Relaxed structures from a DFT study of a Si vacancy near the interface of SiO2 on Si0.75Ge0.25(001) strained to Si

They can include metastable forms and reference structures, such as a clean host or a free molecule. Learned potentials proposed many of the starting structures, and made any amorphous part.

A periodic cell (Ge20H6O69Si112, charge -2), relaxed in r2SCAN:
207
Lattice="10.8886 0 0 0 10.8886 0 0.5327 0.1803 30.2467" pbc="T T T"
O 2.832 8.248 0.167
O 8.341 2.768 0.258
Si 1.694 7.143 0.648
Si 4.466 4.166 0.694
Si 3.953 9.367 0.665
Si 1.315 1.358 0.754
Si 7.282 1.624 0.82
Si 7.494 7.465 0.818
Si 9.185 9.198 0.842
Si 9.451 3.835 0.873
Si 2.879 5.467 1.905
Si 2.855 0.101 2.001
Si 8.354 5.589 2.009
Si 0.13 8.242 2.015
Si 5.602 8.27 1.981
Si 5.739 2.837 2.131
Si 8.327 0.071 2.193
Si 0.049 2.653 2.221
Si 1.54 4.105 3.341
Si 4.284 6.827 3.342
Si 4.249 1.456 3.365
Si 9.728 6.853 3.432
Si 1.496 9.609 3.368
Si 6.87 9.62 3.44
Si 7.057 4.231 3.486
Si 9.626 1.417 3.655
Si 2.893 8.22 4.672
Si 8.285 8.237 4.733
Ge 5.539 0.09 4.839
Si 2.919 2.809 4.752
Ge 0.175 5.43 4.793
Ge 5.66 5.551 4.887
Ge 0.141 10.864 4.871
Si 8.383 2.96 4.976
Ge 1.545 6.889 6.138
Si 4.154 9.547 6.148
Ge 1.538 1.432 6.166
Ge 6.964 1.493 6.224
Si 4.25 4.129 6.196
Si 9.633 9.488 6.192
Si 9.719 4.342 6.449
Ge 7.173 6.878 6.367
Si 2.855 5.455 7.543
Si 10.794 7.945 7.534
Si 5.532 8.211 7.497
Si 2.807 10.86 7.548
Si 8.291 10.886 7.543
Si 0.138 2.746 7.571
Si 5.642 2.871 7.624
Si 8.981 6.12 8.195
Si 4.208 1.396 8.841
Si 1.367 9.396 8.802
Si 9.628 1.37 8.91
Si 1.515 4.058 8.918
Si 7.149 4.28 8.882
Si 4.209 6.824 8.893
Si 6.896 9.515 8.877
Si 8.229 7.887 9.944
Ge 10.763 5.378 10.033
Si 2.78 8.152 10.22
Ge 10.946 10.775 10.24
Ge 5.494 10.88 10.245
Si 2.87 2.691 10.251
Si 8.265 2.739 10.278
Ge 5.551 5.381 10.268
Si 9.514 9.276 11.45
Ge 1.376 6.694 11.514
Ge 1.493 1.301 11.622
Ge 6.938 6.803 11.646
Si 4.11 9.52 11.625
Ge 6.872 1.369 11.666
Si 4.189 4.016 11.664
Si 9.662 4.016 11.663
Si 10.879 8.032 12.912
Si 5.503 8.188 12.945
Si 8.195 10.688 12.859
Si 11.006 2.647 13.004
Si 2.819 5.381 12.967
Si 8.305 5.381 13.03
Si 5.506 2.728 13.125
Si 2.816 10.85 13.089
Si 9.575 1.169 14.151
Si 1.366 9.359 14.241
Si 4.199 6.822 14.29
Si 1.518 3.998 14.355
Si 6.95 4.083 14.443
Si 9.605 6.746 14.439
Si 6.839 9.472 14.367
Si 4.146 1.365 14.517
Si 10.855 10.673 15.533
Si 8.339 2.555 15.596
Si 2.756 8.094 15.641
Ge 11.047 5.356 15.763
Ge 5.718 5.685 15.777
Si 8.227 8.163 15.751
Si 2.994 2.926 15.893
Ge 5.548 10.863 15.859
O 1.018 0.796 16.291
Si 10.022 3.544 16.888
Si 4.173 4.553 17.038
Si 3.916 9.55 17.039
Si 9.369 9.698 17.041
Si 7.27 1.113 17.095
Si 1.773 6.514 17.071
Si 0.765 1.959 17.386
O 2.273 2.57 17.393
Ge 6.887 7.139 17.452
O 2.988 5.551 17.62
O 8.337 10.858 17.621
H 2.992 10.476 17.755
H 9.547 3.889 18.243
O 4.984 3.946 18.325
O 6.793 1.988 18.402
O 1.074 7.167 18.4
O 9.953 8.926 18.382
Si 5.301 8.53 18.575
O 11.181 1.229 18.758
Si 6.297 3.377 19.063
O 7.516 4.454 19.144
Si 10.601 7.634 19.119
O 9.562 6.378 19.164
Si 7.971 6.013 19.34
O 5.889 9.831 19.434
O 4.735 7.511 19.756
Si 10.908 1.229 20.336
O 5.837 3.078 20.575
O 11.016 8.108 20.618
O 9.319 1.172 20.717
O 0.665 2.574 20.934
O 7.729 6.333 20.943
Si 5.62 10.391 20.93
O 0.682 10.753 20.931
O 4.631 0.775 21.024
O 3.256 2.968 21.248
Si 4.552 7.656 21.359
Si 4.716 2.335 21.453
O 7.025 10.874 21.548
Si 10.916 9.411 21.565
O 1.579 4.949 21.666
O 3.03 7.252 21.731
Si 8.581 0.235 21.824
Si 1.781 3.329 21.813
O 4.917 9.187 21.772
O 9.339 9.693 21.84
O 5.517 6.674 22.201
Si 7.022 6.122 22.387
Si 2.322 6.066 22.571
O 6.999 4.561 22.846
O 5.223 2.535 22.983
O 0.783 9.145 22.962
O 8.73 0.936 23.267
O 1.547 2.808 23.324
O 3.47 5.255 23.372
O 7.718 6.971 23.587
O 1.325 6.693 23.674
Si 6.219 3.511 23.814
H 1.995 3.233 24.063
Si 0.662 8.082 24.167
O 10.012 7.796 24.486
Si 8.117 1.226 24.726
O 7.231 2.578 24.655
O 5.363 4.373 24.886
Si 3.947 5.14 24.903
Si 8.581 7.245 24.933
O 7.211 10.835 25.184
O 1.378 8.662 25.474
O 2.785 4.235 25.586
O 4.096 6.604 25.559
O 9.368 1.494 25.715
O 8.751 5.849 25.748
O 7.94 8.386 25.9
O 5.436 8.887 25.999
H 2.832 10.622 26.12
Si 6.894 9.595 26.193
O 0.796 2.732 26.424
Si 4.551 7.694 26.677
Si 2.131 9.456 26.669
Si 10.18 2.278 26.873
Si 2.073 3.606 26.898
O 9.372 3.651 27.203
Si 9.003 5.236 27.233
O 3.225 8.403 27.281
O 3.159 2.663 27.627
O 5.325 4.203 27.674
O 6.963 10.228 27.686
O 5.414 6.876 27.783
O 1.047 9.962 27.757
O 1.665 4.832 27.853
O 10.229 6.069 27.916
O 5.422 1.496 27.996
O 10.343 1.218 28.087
O 7.634 5.427 28.06
Si 4.619 2.868 28.299
Si 6.054 5.496 28.363
Si 6.189 0.279 28.77
Si 0.608 5.58 28.825
Si 11.053 10.827 28.815
O 1.41 6.776 29.55
O 9.957 9.853 29.499
O 5.12 10.237 29.548
H 7.774 7.424 29.616
O 7.244 0.979 29.76
O 4.5 3.166 29.881
O 10.914 4.5 29.857
O 1.098 0.457 30.011
O 5.816 5.416 29.962
H 2.387 2.567 30.103

A periodic cell (Ge20H6O69Si112, charge -2), relaxed in r2SCAN:
207
Lattice="10.8886 0 0 0 10.8886 0 0.5327 0.1803 30.2467" pbc="T T T"
O 2.779 8.24 0.166
O 8.294 2.751 0.264
Si 1.623 7.146 0.632
Si 4.377 4.159 0.687
Si 3.903 9.357 0.664
Si 1.252 1.337 0.759
Si 7.223 1.606 0.802
Si 7.413 7.438 0.812
Si 9.115 9.165 0.804
Si 9.401 3.827 0.868
Si 2.772 5.462 1.889
Si 2.798 0.083 2.001
Si 8.287 5.576 2.004
Si 0.065 8.247 2.009
Si 5.529 8.25 2.001
Si 5.658 2.81 2.093
Si 8.265 0.029 2.158
Si 10.888 2.662 2.22
Si 4.132 6.827 3.33
Si 4.183 1.447 3.361
Si 1.452 4.127 3.374
Si 6.966 4.202 3.439
Si 9.667 6.851 3.423
Si 1.438 9.606 3.382
Si 6.824 9.596 3.448
Si 9.569 1.372 3.599
Si 2.839 2.807 4.747
Si 2.773 8.21 4.748
Ge 5.479 0.069 4.822
Ge 0.091 5.468 4.841
Ge 5.488 5.488 4.777
Si 8.264 8.231 4.758
Si 8.285 2.877 4.884
Ge 0.099 10.885 4.869
Ge 1.478 1.463 6.197
Ge 6.89 1.474 6.202
Si 4.135 4.133 6.198
Ge 6.91 6.857 6.179
Si 4.114 9.549 6.165
Si 9.601 9.536 6.216
Si 9.589 4.228 6.344
Ge 1.384 6.917 6.291
Si 5.525 8.237 7.526
Si 8.258 10.923 7.537
Si 5.52 2.81 7.578
Si 10.97 2.802 7.606
Si 2.807 5.5 7.591
Si 2.818 10.915 7.553
Si 8.296 5.698 7.766
Si 10.763 8.2 7.76
Si 7.132 9.332 8.841
Si 4.217 1.365 8.88
Si 9.63 1.373 8.929
Si 6.946 4.129 8.904
Si 4.214 6.846 8.925
Si 1.457 9.537 8.885
Si 1.42 4.173 8.961
Si 9.001 7.545 9.502
Ge 5.639 10.793 10.2
Si 2.873 2.757 10.268
Si 8.306 2.765 10.289
Ge 5.596 5.461 10.325
Ge 10.794 5.622 10.262
Si 2.835 8.196 10.272
Ge 10.992 10.848 10.317
Si 9.609 9.203 11.388
Ge 7.235 6.872 11.467
Si 4.232 9.518 11.643
Ge 1.57 1.347 11.666
Ge 6.942 1.341 11.658
Si 4.254 4.038 11.678
Si 9.703 4.056 11.701
Ge 1.537 6.73 11.671
Si 8.304 10.654 12.816
Si 5.68 8.146 12.865
Si 11.073 2.675 13.031
Si 10.97 8.082 12.964
Si 5.576 2.72 13.118
Si 2.954 5.381 13.06
Si 8.335 5.402 13.05
Si 2.914 10.862 13.095
Si 9.647 1.161 14.14
Si 4.356 6.844 14.294
Si 1.465 9.389 14.276
Si 6.931 9.468 14.336
Si 1.583 4.019 14.397
Si 9.673 6.762 14.445
Si 4.218 1.382 14.53
Si 7.015 4.079 14.455
Si 10.937 10.693 15.549
Si 8.415 2.554 15.591
Si 2.865 8.1 15.634
Ge 11.109 5.387 15.788
Ge 5.807 5.683 15.808
Si 8.299 8.176 15.759
Ge 5.64 10.866 15.833
Si 3.053 2.932 15.929
O 1.075 0.84 16.304
Si 10.08 3.567 16.899
Si 4.007 9.567 17.024
Si 9.441 9.71 17.049
Si 7.347 1.122 17.093
Si 4.236 4.57 17.055
Si 1.848 6.54 17.083
Si 0.82 1.985 17.414
O 2.335 2.583 17.434
Ge 6.964 7.147 17.472
O 3.054 5.569 17.638
O 8.409 10.869 17.633
H 3.084 10.504 17.729
H 9.577 3.902 18.246
O 5.044 3.962 18.346
O 6.853 2.001 18.393
O 1.145 7.192 18.414
O 10.013 8.931 18.393
Si 5.362 8.54 18.574
O 11.218 1.227 18.768
Si 6.357 3.381 19.071
Si 10.665 7.644 19.132
O 7.574 4.459 19.175
O 9.629 6.383 19.194
Si 8.036 6.02 19.36
O 5.943 9.836 19.446
O 4.751 7.532 19.743
Si 10.929 1.239 20.344
O 5.886 3.059 20.578
O 11.065 8.123 20.636
O 9.339 1.186 20.724
O 0.683 2.593 20.927
Si 5.641 10.4 20.933
O 4.639 0.777 21.016
O 7.774 6.338 20.963
O 0.699 10.771 20.963
O 3.281 2.99 21.209
Si 4.566 7.668 21.344
Si 4.733 2.34 21.434
Si 10.929 9.424 21.579
O 7.034 10.901 21.566
O 1.596 4.964 21.654
O 3.043 7.27 21.726
Si 8.595 0.245 21.824
Si 1.81 3.344 21.792
O 4.939 9.193 21.772
O 9.344 9.698 21.825
O 5.524 6.668 22.173
Si 7.027 6.125 22.385
Si 2.333 6.083 22.561
O 6.995 4.568 22.858
O 5.21 2.546 22.975
O 0.758 9.159 22.998
O 8.748 0.932 23.276
O 1.594 2.811 23.302
O 3.477 5.264 23.364
O 7.692 6.984 23.597
O 1.339 6.704 23.669
Si 6.205 3.514 23.812
H 2.029 3.244 24.043
Si 0.647 8.072 24.182
O 10.005 7.743 24.501
O 7.217 2.572 24.646
Si 8.097 1.217 24.719
O 5.343 4.363 24.893
Si 3.93 5.136 24.9
Si 8.556 7.237 24.942
O 7.181 10.828 25.162
O 1.339 8.645 25.508
O 2.751 4.24 25.573
O 4.065 6.595 25.566
O 9.328 1.471 25.737
O 8.68 5.837 25.762
O 7.934 8.395 25.904
O 5.419 8.867 25.974
H 2.793 10.621 26.112
Si 6.867 9.591 26.174
O 0.744 2.741 26.404
Si 4.529 7.69 26.671
Si 2.107 9.456 26.68
Si 10.141 2.27 26.879
Si 2.021 3.613 26.877
O 9.325 3.637 27.215
Si 8.943 5.219 27.241
O 3.216 8.414 27.286
O 3.098 2.659 27.606
O 5.265 4.197 27.676
O 6.907 10.229 27.667
O 1.609 4.834 27.839
O 5.388 6.874 27.782
O 1.045 9.97 27.789
O 10.165 6.063 27.916
O 5.351 1.49 28.003
O 10.33 1.218 28.097
O 7.582 5.393 28.085
Si 4.549 2.864 28.292
Si 5.999 5.485 28.369
Si 6.135 0.272 28.757
Si 0.551 5.579 28.814
Si 11.004 10.809 28.826
O 1.343 6.788 29.53
O 9.893 9.812 29.459
H 7.668 7.397 29.616
O 5.082 10.225 29.552
O 7.206 0.973 29.729
O 4.4 3.171 29.87
O 10.866 4.502 29.857
H 2.311 2.495 30.047
O 5.733 5.411 29.965
O 0.978 0.414 30.086

A periodic cell (Ge20H6O69Si112, charge -1, net moment 1 μB), relaxed in r2SCAN:
207
Lattice="10.8886 0 0 0 10.8886 0 0.5327 0.1803 30.2467" pbc="T T T"
O 2.786 8.229 0.176
O 8.302 2.741 0.273
Si 1.629 7.134 0.632
Si 4.384 4.153 0.683
Si 3.909 9.349 0.665
Si 1.256 1.328 0.76
Si 7.228 1.597 0.803
Si 7.417 7.43 0.816
Si 9.119 9.159 0.807
Si 9.412 3.816 0.868
Si 2.78 5.454 1.895
Si 2.8 0.072 2.002
Si 8.299 5.568 2.002
Si 0.07 8.235 2.008
Si 5.535 8.242 2.007
Si 5.666 2.806 2.092
Si 8.269 0.021 2.166
Si 10.895 2.652 2.228
Si 4.137 6.819 3.339
Si 4.187 1.442 3.351
Si 1.454 4.124 3.378
Si 6.979 4.196 3.436
Si 9.672 6.844 3.424
Si 1.442 9.591 3.381
Si 6.831 9.584 3.455
Si 9.575 1.363 3.608
Si 2.845 2.8 4.737
Ge 5.48 0.061 4.812
Ge 0.09 5.465 4.849
Ge 5.509 5.483 4.778
Si 2.767 8.197 4.757
Si 8.275 8.22 4.77
Si 8.295 2.878 4.891
Ge 0.101 10.861 4.871
Ge 1.486 1.445 6.176
Ge 6.891 1.468 6.186
Si 4.149 4.125 6.179
Ge 6.933 6.844 6.2
Si 4.116 9.541 6.153
Si 9.611 9.513 6.238
Ge 1.365 6.911 6.314
Si 9.595 4.234 6.363
Si 8.27 0.047 7.522
Si 5.515 8.223 7.512
Si 2.824 10.91 7.541
Si 5.516 2.793 7.563
Si 10.981 2.778 7.584
Si 2.826 5.49 7.569
Si 8.293 5.679 7.828
Si 10.757 8.198 7.83
Si 7.05 9.418 8.824
Si 4.226 1.348 8.865
Si 9.634 1.377 8.923
Si 1.508 4.082 8.911
Si 6.93 4.102 8.899
Si 4.208 6.842 8.916
Si 1.468 9.547 8.883
Si 8.735 7.783 9.598
Ge 5.617 10.82 10.227
Si 2.911 2.716 10.272
Si 8.292 2.75 10.28
Ge 5.575 5.442 10.302
Ge 10.959 5.445 10.256
Si 2.846 8.209 10.26
Ge 11.005 10.868 10.303
Si 9.608 9.279 11.408
Ge 7.179 6.85 11.463
Ge 1.567 1.354 11.674
Ge 6.928 1.361 11.674
Si 4.243 4.043 11.681
Si 9.678 4.042 11.687
Ge 1.536 6.763 11.651
Si 4.217 9.529 11.651
Si 8.287 10.687 12.841
Si 10.95 8.087 12.946
Si 5.674 8.169 12.867
Si 11.072 2.69 13.03
Si 8.344 5.422 13.032
Si 5.565 2.738 13.129
Si 2.941 5.396 13.05
Si 2.903 10.87 13.104
Si 9.643 1.185 14.149
Si 4.355 6.851 14.288
Si 1.451 9.394 14.265
Si 6.926 9.479 14.348
Si 1.575 4.037 14.394
Si 7.011 4.101 14.446
Si 9.667 6.775 14.445
Si 4.209 1.391 14.535
Si 10.931 10.704 15.547
Si 8.409 2.578 15.591
Si 2.861 8.109 15.621
Ge 11.101 5.397 15.786
Ge 5.805 5.698 15.807
Si 8.292 8.185 15.764
Ge 5.627 10.874 15.838
Si 3.046 2.944 15.928
O 1.075 0.85 16.293
Si 10.078 3.576 16.901
Si 3.993 9.573 17.024
Si 7.336 1.138 17.089
Si 4.233 4.58 17.054
Si 1.843 6.553 17.075
Si 9.436 9.723 17.051
Si 0.815 1.988 17.414
O 2.327 2.596 17.425
Ge 6.961 7.157 17.477
O 3.049 5.583 17.623
O 8.403 10.887 17.616
H 3.062 10.511 17.713
H 9.576 3.918 18.245
O 5.042 3.978 18.339
O 6.842 2.015 18.382
O 1.138 7.215 18.394
O 10.007 8.947 18.389
Si 5.351 8.548 18.577
O 11.209 1.226 18.76
Si 6.352 3.393 19.073
Si 10.663 7.66 19.131
O 7.573 4.468 19.159
O 9.627 6.398 19.18
Si 8.038 6.024 19.366
O 5.932 9.848 19.432
O 4.749 7.534 19.738
Si 10.932 1.246 20.344
O 5.883 3.07 20.575
O 11.07 8.134 20.629
O 9.343 1.196 20.723
O 0.691 2.604 20.905
Si 5.641 10.408 20.928
O 4.641 0.786 21.007
O 7.779 6.338 20.962
O 0.705 10.779 20.957
O 3.283 2.999 21.207
Si 4.568 7.67 21.345
Si 4.732 2.347 21.436
O 7.039 10.906 21.546
O 1.598 4.973 21.649
Si 10.934 9.434 21.58
O 3.046 7.273 21.724
Si 8.597 0.251 21.822
Si 1.81 3.353 21.786
O 4.944 9.197 21.762
O 9.348 9.705 21.816
O 5.531 6.67 22.165
Si 7.031 6.125 22.389
Si 2.335 6.088 22.562
O 6.997 4.567 22.856
O 5.215 2.546 22.974
O 0.761 9.165 22.997
O 8.741 0.931 23.276
O 1.582 2.812 23.29
O 3.476 5.267 23.366
O 7.697 6.982 23.598
O 1.34 6.712 23.667
Si 6.208 3.515 23.814
H 2.018 3.236 24.036
Si 0.649 8.079 24.183
O 10.007 7.751 24.5
Si 8.095 1.215 24.722
O 7.218 2.573 24.65
O 5.346 4.365 24.892
Si 3.929 5.133 24.902
Si 8.561 7.238 24.944
O 7.178 10.827 25.165
O 1.342 8.651 25.508
O 2.755 4.229 25.572
O 4.061 6.591 25.573
O 9.327 1.466 25.739
O 8.691 5.838 25.765
O 7.935 8.392 25.906
O 5.418 8.864 25.979
H 2.795 10.626 26.126
Si 6.867 9.587 26.175
O 0.747 2.731 26.407
Si 4.527 7.687 26.675
Si 2.109 9.456 26.684
Si 10.142 2.265 26.878
Si 2.024 3.604 26.875
O 9.329 3.634 27.219
Si 8.946 5.216 27.243
O 3.215 8.412 27.292
O 3.098 2.654 27.614
O 5.267 4.191 27.681
O 6.911 10.223 27.671
O 1.611 4.826 27.837
O 5.385 6.871 27.789
O 1.045 9.963 27.798
O 10.165 6.056 27.932
O 5.355 1.484 28.012
O 10.326 1.215 28.102
O 7.583 5.391 28.087
Si 4.551 2.858 28.293
Si 6 5.482 28.367
Si 6.14 0.265 28.757
Si 0.556 5.568 28.814
Si 11.002 10.806 28.826
O 1.351 6.774 29.537
O 9.893 9.81 29.468
H 7.671 7.388 29.622
O 5.089 10.218 29.561
O 7.21 0.962 29.738
O 4.404 3.164 29.876
O 10.882 4.489 29.865
O 5.737 5.408 29.969
O 0.973 0.412 30.093
H 2.322 2.491 30.058

A periodic cell (Ge20H6O69Si112, charge -1, net moment 1 μB), relaxed in r2SCAN:
207
Lattice="10.8886 0 0 0 10.8886 0 0.5327 0.1803 30.2467" pbc="T T T"
O 2.846 8.238 0.168
O 8.357 2.751 0.263
Si 1.703 7.135 0.635
Si 1.32 1.342 0.741
Si 4.469 4.161 0.678
Si 3.964 9.36 0.656
Si 7.287 1.612 0.808
Si 7.499 7.451 0.804
Si 9.19 9.186 0.822
Si 9.467 3.823 0.863
Si 2.887 5.461 1.9
Si 2.861 0.091 1.993
Si 8.361 5.579 1.995
Si 0.139 8.24 1.998
Si 5.613 8.261 1.976
Si 5.741 2.828 2.113
Si 8.332 0.052 2.183
Si 0.065 2.646 2.214
Si 1.549 4.098 3.334
Si 4.29 6.825 3.332
Si 4.254 1.45 3.351
Si 9.74 6.847 3.408
Si 1.504 9.601 3.358
Si 6.872 9.612 3.44
Si 7.059 4.22 3.464
Si 9.637 1.4 3.633
Si 2.925 2.804 4.747
Si 2.9 8.214 4.668
Si 8.314 8.233 4.725
Ge 5.543 0.087 4.834
Ge 0.185 5.434 4.779
Si 8.377 2.936 4.946
Ge 5.661 5.53 4.872
Ge 0.148 10.856 4.863
Ge 1.548 6.888 6.132
Si 4.166 9.541 6.14
Ge 1.545 1.423 6.154
Ge 6.963 1.488 6.219
Si 4.254 4.122 6.192
Si 9.642 9.489 6.193
Ge 7.157 6.887 6.332
Si 9.717 4.318 6.394
Si 2.861 5.459 7.532
Si 10.798 7.943 7.532
Si 5.536 8.204 7.525
Si 8.293 10.885 7.539
Si 11.016 2.74 7.566
Si 5.649 2.873 7.62
Si 2.811 10.851 7.555
Si 8.994 6.121 8.219
Si 4.204 1.404 8.834
Si 1.363 9.394 8.809
Si 9.622 1.369 8.914
Si 1.51 4.059 8.887
Si 7.148 4.284 8.889
Si 4.202 6.816 8.905
Si 6.903 9.519 8.88
Si 8.231 7.91 9.996
Ge 10.774 5.36 10.064
Si 2.777 8.156 10.226
Ge 10.946 10.78 10.244
Si 2.858 2.697 10.258
Si 8.251 2.731 10.281
Ge 5.549 5.382 10.277
Ge 5.485 10.886 10.253
Ge 1.371 6.712 11.528
Si 9.519 9.3 11.478
Ge 1.488 1.304 11.626
Si 4.106 9.523 11.632
Ge 6.859 1.372 11.677
Si 4.181 4.021 11.668
Si 9.631 4.015 11.673
Ge 6.928 6.802 11.663
Si 10.875 8.042 12.932
Si 8.187 10.704 12.877
Si 11.008 2.658 13.007
Si 2.813 5.385 12.976
Si 5.5 8.2 12.957
Si 5.497 2.735 13.136
Si 8.293 5.387 13.051
Si 2.813 10.857 13.097
Si 9.568 1.189 14.159
Si 4.194 6.832 14.299
Si 1.365 9.369 14.253
Si 1.514 4.006 14.364
Si 6.838 9.48 14.382
Si 4.141 1.37 14.526
Si 6.939 4.088 14.459
Si 9.602 6.752 14.454
Si 10.851 10.689 15.537
Si 8.336 2.569 15.612
Si 2.754 8.105 15.652
Ge 11.045 5.362 15.774
Ge 5.713 5.696 15.788
Si 8.225 8.17 15.765
Si 2.991 2.932 15.905
Ge 5.543 10.872 15.869
O 1.018 0.817 16.281
Si 10.022 3.553 16.904
Si 4.17 4.559 17.048
Si 7.266 1.122 17.107
Si 1.771 6.523 17.082
Si 3.913 9.56 17.05
Si 9.37 9.709 17.051
Si 0.762 1.963 17.396
O 2.27 2.577 17.4
Ge 6.884 7.146 17.463
O 2.986 5.559 17.623
O 8.333 10.866 17.621
H 2.984 10.491 17.753
H 9.548 3.905 18.256
O 4.985 3.95 18.327
O 6.79 1.996 18.409
O 1.072 7.177 18.404
O 9.959 8.937 18.383
Si 5.298 8.539 18.587
O 11.174 1.214 18.753
Si 6.295 3.384 19.074
O 7.515 4.46 19.142
Si 10.601 7.645 19.13
O 9.559 6.391 19.16
Si 7.973 6.017 19.35
O 5.889 9.839 19.436
O 4.73 7.515 19.755
Si 10.909 1.229 20.337
O 5.834 3.088 20.582
O 11.016 8.117 20.625
O 9.322 1.172 20.717
O 0.668 2.583 20.91
O 7.73 6.338 20.946
Si 5.624 10.393 20.938
O 0.69 10.759 20.936
O 4.638 0.779 21.028
O 3.255 2.967 21.251
Si 4.549 7.657 21.362
Si 4.715 2.338 21.462
Si 10.925 9.42 21.578
O 7.032 10.868 21.551
O 1.579 4.952 21.654
O 3.026 7.256 21.73
Si 8.585 0.239 21.832
Si 1.777 3.332 21.804
O 4.92 9.186 21.773
O 9.349 9.701 21.856
O 5.512 6.666 22.194
Si 7.018 6.12 22.39
Si 2.319 6.066 22.567
O 7.004 4.557 22.842
O 5.224 2.537 22.991
O 0.797 9.149 22.97
O 8.728 0.951 23.269
O 1.528 2.808 23.311
O 3.467 5.253 23.366
O 7.705 6.97 23.592
O 1.322 6.688 23.671
Si 6.222 3.514 23.817
H 1.984 3.223 24.051
Si 0.661 8.076 24.167
O 10.006 7.796 24.467
Si 8.113 1.228 24.729
O 7.23 2.583 24.667
O 5.369 4.387 24.883
Si 3.946 5.14 24.896
Si 8.58 7.245 24.928
O 7.207 10.834 25.176
O 1.362 8.64 25.491
O 2.793 4.221 25.577
O 4.083 6.602 25.559
O 9.36 1.484 25.727
O 8.759 5.85 25.747
O 7.944 8.384 25.9
O 5.438 8.881 25.989
H 2.82 10.616 26.097
Si 6.894 9.591 26.181
O 0.795 2.725 26.415
Si 4.549 7.693 26.668
Si 2.129 9.452 26.662
Si 10.18 2.276 26.871
Si 2.072 3.599 26.885
O 9.378 3.651 27.207
Si 9.003 5.234 27.229
O 3.231 8.41 27.282
O 3.152 2.657 27.628
O 5.32 4.198 27.671
O 6.963 10.223 27.678
O 1.663 4.829 27.836
O 5.411 6.874 27.778
O 1.058 9.966 27.762
O 10.222 6.068 27.93
O 5.42 1.493 27.997
O 10.351 1.225 28.096
O 7.632 5.422 28.055
Si 4.614 2.864 28.291
Si 6.051 5.493 28.35
Si 6.193 0.275 28.757
Si 0.612 5.573 28.814
Si 11.051 10.824 28.809
O 1.421 6.765 29.545
O 9.95 9.844 29.485
O 5.13 10.234 29.55
H 7.766 7.413 29.607
O 7.251 0.972 29.752
O 4.493 3.163 29.877
O 10.936 4.492 29.86
O 1.076 0.434 30.034
O 5.815 5.415 29.955
H 2.389 2.539 30.077
